Relaxed crystal structures

ZnNiFeInO5 (P3m1), relaxed in r2SCAN+U:
{"group": "P3m1", "cell": {"a": 3.257, "c": 11.153}, "sites": [["O", "1a", 0, 0, 0], ["Ni", "1c", "2/3", "1/3", 0.0671], ["O", "1b", "1/3", "2/3", 0.1983], ["In", "1a", 0, 0, 0.3061], ["O", "1c", "2/3", "1/3", 0.3995], ["Fe", "1c", "2/3", "1/3", 0.5872], ["O", "1a", 0, 0, 0.5799], ["O", "1c", "2/3", "1/3", 0.7651], ["Zn", "1a", 0, 0, 0.8277]]}

ZnNiFeScO5 (P3m1), relaxed in r2SCAN+U:
{"group": "P3m1", "cell": {"a": 3.23, "c": 11.008}, "sites": [["O", "1a", 0, 0, 0], ["Ni", "1c", "2/3", "1/3", 0.0712], ["O", "1b", "1/3", "2/3", 0.2008], ["Sc", "1a", 0, 0, 0.3042], ["O", "1c", "2/3", "1/3", 0.3895], ["Fe", "1c", "2/3", "1/3", 0.5804], ["O", "1a", 0, 0, 0.5692], ["O", "1c", "2/3", "1/3", 0.7596], ["Zn", "1a", 0, 0, 0.8267]]}

ZnNiCoScO5 (P3m1), relaxed in r2SCAN+U:
{"group": "P3m1", "cell": {"a": 3.24, "c": 10.59}, "sites": [["O", "1a", 0, 0, 0], ["Ni", "1c", "2/3", "1/3", 0.0757], ["O", "1b", "1/3", "2/3", 0.2065], ["Sc", "1a", 0, 0, 0.317], ["O", "1c", "2/3", "1/3", 0.3978], ["Co", "1c", "2/3", "1/3", 0.5795], ["O", "1a", 0, 0, 0.5613], ["O", "1c", "2/3", "1/3", 0.7541], ["Zn", "1a", 0, 0, 0.821]]}

Li2NiFe2O5 (C2/m), relaxed in r2SCAN+U:
{"group": "C2/m", "cell": {"a": 24.8, "b": 3.015, "c": 5.211, "beta": 93.82}, "sites": [["Li", "4i", 0.0815, 0, 0.3613], ["Li", "4i", 0.4184, 0, 0.1316], ["Ni", "2a", 0, 0, 0], ["Ni", "2d", 0, 0.5, 0.5], ["Fe", "4i", 0.1945, 0, 0.0705], ["Fe", "4i", 0.304, 0, 0.4304], ["O", "4i", 0.0435, 0, 0.7066], ["O", "4i", 0.1609, 0, 0.3888], ["O", "4i", 0.2495, 0, 0.7616], ["O", "4i", 0.3402, 0, 0.1044], ["O", "4i", 0.4544, 0, 0.8201]]}

ZnNiFeGaO5 (P3m1), relaxed in r2SCAN+U:
{"group": "P3m1", "cell": {"a": 3.143, "c": 11.147}, "sites": [["O", "1a", 0, 0, 0], ["Ni", "1c", "2/3", "1/3", 0.0759], ["O", "1b", "1/3", "2/3", 0.2055], ["Ga", "1a", 0, 0, 0.3048], ["O", "1c", "2/3", "1/3", 0.3824], ["Fe", "1c", "2/3", "1/3", 0.581], ["O", "1a", 0, 0, 0.564], ["O", "1c", "2/3", "1/3", 0.757], ["Zn", "1a", 0, 0, 0.8305]]}

MgNiFeGaO5 (Cm), relaxed in r2SCAN+U:
{"group": "Cm", "cell": {"a": 5.36, "b": 3.01, "c": 11.571, "beta": 90.81}, "sites": [["Mg", "2a", 0, 0, 0], ["Ni", "2a", 0.3354, 0, 0.206], ["Fe", "2a", 0.3212, 0, 0.7516], ["Ga", "2a", 0.6431, 0, 0.4282], ["O", "2a", 0.0149, 0, 0.3121], ["O", "2a", 0.3188, 0, 0.4917], ["O", "2a", 0.3283, 0, 0.91], ["O", "2a", 0.6512, 0, 0.7003], ["O", "2a", 0.6656, 0, 0.1075]]}

MgNiFe2O6 (P-3m1), relaxed in r2SCAN+U:
{"group": "P-3m1", "cell": {"a": 3.248, "c": 11.176}, "sites": [["Ni", "1a", 0, 0, 0], ["O", "2d", "1/3", "2/3", 0.0859], ["O", "2c", 0, 0, 0.2487], ["Fe", "2d", "1/3", "2/3", 0.2495], ["O", "2d", "1/3", "2/3", 0.4108], ["Mg", "1b", 0, 0, 0.5]]}

Mg3Ni2Fe3GaO11 (R3m), relaxed in r2SCAN+U:
{"group": "R3m", "cell": {"a": 3.101, "c": 77.407}, "sites": [["O", "3a", 0, 0, 0.3333], ["Fe", "3a", 0, 0, 0.0077], ["O", "3a", 0, 0, 0.0311], ["Mg", "3a", 0, 0, 0.3783], ["O", "3a", 0, 0, 0.7269], ["Ni", "3a", 0, 0, 0.0753], ["O", "3a", 0, 0, 0.4239], ["Mg", "3a", 0, 0, 0.7723], ["O", "3a", 0, 0, 0.1196], ["Fe", "3a", 0, 0, 0.143], ["O", "3a", 0, 0, 0.8176], ["O", "3a", 0, 0, 0.1819], ["Ga", "3a", 0, 0, 0.8565], ["O", "3a", 0, 0, 0.8796], ["Ni", "3a", 0, 0, 0.2265], ["O", "3a", 0, 0, 0.5752], ["Mg", "3a", 0, 0, 0.9236], ["O", "3a", 0, 0, 0.2709], ["Fe", "3a", 0, 0, 0.2943], ["O", "3a", 0, 0, 0.9689]]}

ZnNiFeGaO5 (P3m1), relaxed in HSE06:
{"group": "P3m1", "cell": {"a": 3.144, "c": 11.127}, "sites": [["O", "1a", 0, 0, 0], ["Ni", "1c", "2/3", "1/3", 0.0743], ["O", "1b", "1/3", "2/3", 0.206], ["Ga", "1a", 0, 0, 0.3041], ["O", "1c", "2/3", "1/3", 0.3823], ["Fe", "1c", "2/3", "1/3", 0.5799], ["O", "1a", 0, 0, 0.5648], ["O", "1c", "2/3", "1/3", 0.7559], ["Zn", "1a", 0, 0, 0.8292]]}

ZnNiFeGaO5 (P3m1), relaxed in r2SCAN+U:
{"group": "P3m1", "cell": {"a": 3.153, "c": 11.001}, "sites": [["O", "1a", 0, 0, 0], ["Ni", "1c", "2/3", "1/3", 0.0762], ["O", "1b", "1/3", "2/3", 0.2031], ["Fe", "1a", 0, 0, 0.3062], ["O", "1c", "2/3", "1/3", 0.3866], ["Ga", "1c", "2/3", "1/3", 0.5799], ["O", "1a", 0, 0, 0.5635], ["O", "1c", "2/3", "1/3", 0.7544], ["Zn", "1a", 0, 0, 0.828]]}

ZnNiFeGaO5 (P-1), relaxed in r2SCAN+U:
{"group": "P-1", "cell": {"a": 6.001, "b": 5.928, "c": 10.586, "alpha": 81.98, "beta": 81.7, "gamma": 90.01}, "sites": [["Ga", "1a", 0, 0, 0], ["Ga", "1d", 0.5, 0, 0], ["Ga", "2i", 0.7241, 0.4743, 0.1036], ["Fe", "2i", 0.1983, 0.2007, 0.1993], ["Fe", "2i", 0.1987, 0.6994, 0.199], ["Ni", "2i", 0.8905, 0.9025, 0.3929], ["Ni", "2i", 0.4158, 0.9038, 0.3911], ["Zn", "2i", 0.8844, 0.3985, 0.4003], ["Zn", "2i", 0.4231, 0.3976, 0.3959], ["O", "2i", 0.2511, 0.2341, -0.0019], ["O", "2i", 0.7489, 0.2333, 0.002], ["O", "2i", 0.9816, 0.9536, 0.1855], ["O", "2i", 0.4233, 0.9536, 0.1859], ["O", "2i", 0.9666, 0.4512, 0.1939], ["O", "2i", 0.4363, 0.4506, 0.1965], ["O", "2i", 0.147, 0.1495, 0.3905], ["O", "2i", 0.6533, 0.1418, 0.4122], ["O", "2i", 0.147, 0.6563, 0.3894], ["O", "2i", 0.654, 0.6517, 0.4092]]}

ZnNiFeGaO5 (Pm), relaxed in r2SCAN+U:
{"group": "Pm", "cell": {"a": 5.466, "b": 3.105, "c": 11.306, "beta": 90.58}, "sites": [["Zn", "1a", 0, 0, 0], ["Zn", "1a", 0.3308, 0, 0.7434], ["Ni", "1a", 0.0025, 0, 0.5215], ["Ni", "1b", 0.5127, 0.5, 0.5269], ["Fe", "1b", 0.8363, 0.5, 0.2621], ["Fe", "1b", 0.8452, 0.5, 0.7388], ["Ga", "1a", 0.3384, 0, 0.2875], ["Ga", "1b", 0.5099, 0.5, 0.9891], ["O", "1a", 0.0216, 0, 0.2322], ["O", "1a", 0.3397, 0, 0.4468], ["O", "1a", 0.3498, 0, 0.0299], ["O", "1a", 0.686, 0, 0.6307], ["O", "1a", 0.9894, 0, 0.8254], ["O", "1b", 0.1556, 0.5, 0.6353], ["O", "1b", 0.4861, 0.5, 0.2356], ["O", "1b", 0.5192, 0.5, 0.8243], ["O", "1b", 0.8186, 0.5, 0.0547], ["O", "1b", 0.8346, 0.5, 0.4282]]}
